Relaxed crystal structures

Dy3Lu2Se7 (C2/m), relaxed in r2SCAN:
{"group": "C2/m", "cell": {"a": 13.175, "b": 3.925, "c": 12.053, "beta": 104.66}, "sites": [["Dy", "2a", 0, 0, 0], ["Dy", "4i", 0.3001, 0, 0.1893], ["Lu", "4i", 0.1125, 0, 0.4237], ["Se", "2d", 0, 0.5, 0.5], ["Se", "4i", 0.0373, 0, 0.7817], ["Se", "4i", 0.2604, 0, 0.6437], ["Se", "4i", 0.3398, 0, 0.9485]]}

Dy3Lu2Te7 (C2/m), relaxed in r2SCAN:
{"group": "C2/m", "cell": {"a": 14.149, "b": 4.205, "c": 13.041, "beta": 104.37}, "sites": [["Dy", "2a", 0, 0, 0], ["Dy", "4i", 0.2989, 0, 0.188], ["Lu", "4i", 0.1136, 0, 0.4246], ["Te", "2d", 0, 0.5, 0.5], ["Te", "4i", 0.0362, 0, 0.7814], ["Te", "4i", 0.2592, 0, 0.6444], ["Te", "4i", 0.3395, 0, 0.9505]]}

Lu3Sc2Te7 (C2/m), relaxed in r2SCAN:
{"group": "C2/m", "cell": {"a": 13.865, "b": 4.116, "c": 12.768, "beta": 103.96}, "sites": [["Lu", "2a", 0, 0, 0], ["Lu", "4i", 0.3003, 0, 0.1924], ["Sc", "4i", 0.1126, 0, 0.4283], ["Te", "2d", 0, 0.5, 0.5], ["Te", "4i", 0.0353, 0, 0.7799], ["Te", "4i", 0.2599, 0, 0.6427], ["Te", "4i", 0.3398, 0, 0.951]]}

Dy3Y2S7 (C2/m), relaxed in r2SCAN:
{"group": "C2/m", "cell": {"a": 12.838, "b": 3.8, "c": 11.585, "beta": 104.63}, "sites": [["Dy", "2a", 0, 0, 0], ["Dy", "4i", 0.2999, 0, 0.1874], ["Y", "4i", 0.1116, 0, 0.4211], ["S", "2d", 0, 0.5, 0.5], ["S", "4i", 0.0421, 0, 0.7854], ["S", "4i", 0.259, 0, 0.6475], ["S", "4i", 0.3412, 0, 0.9487]]}

Dy3Sc2Se7 (C2/m), relaxed in r2SCAN:
{"group": "C2/m", "cell": {"a": 12.949, "b": 3.887, "c": 11.909, "beta": 104.87}, "sites": [["Dy", "2a", 0, 0, 0], ["Dy", "4i", 0.3026, 0, 0.1994], ["Sc", "4i", 0.1111, 0, 0.429], ["Se", "2d", 0, 0.5, 0.5], ["Se", "4i", 0.0328, 0, 0.7771], ["Se", "4i", 0.2629, 0, 0.6388], ["Se", "4i", 0.338, 0, 0.9471]]}

Dy3Y2Se7 (C2/m), relaxed in r2SCAN:
{"group": "C2/m", "cell": {"a": 13.342, "b": 3.954, "c": 12.149, "beta": 104.44}, "sites": [["Dy", "2a", 0, 0, 0], ["Dy", "4i", 0.2996, 0, 0.1865], ["Y", "4i", 0.1125, 0, 0.4217], ["Se", "2d", 0, 0.5, 0.5], ["Se", "4i", 0.0407, 0, 0.7852], ["Se", "4i", 0.2581, 0, 0.6479], ["Se", "4i", 0.3408, 0, 0.9493]]}

Dy3Sc2Te7 (C2/m), relaxed in r2SCAN:
{"group": "C2/m", "cell": {"a": 13.969, "b": 4.167, "c": 12.868, "beta": 104.38}, "sites": [["Dy", "2a", 0, 0, 0], ["Dy", "4i", 0.3009, 0, 0.1962], ["Sc", "4i", 0.1119, 0, 0.4291], ["Te", "2d", 0, 0.5, 0.5], ["Te", "4i", 0.0326, 0, 0.777], ["Te", "4i", 0.2619, 0, 0.6399], ["Te", "4i", 0.3382, 0, 0.9495]]}
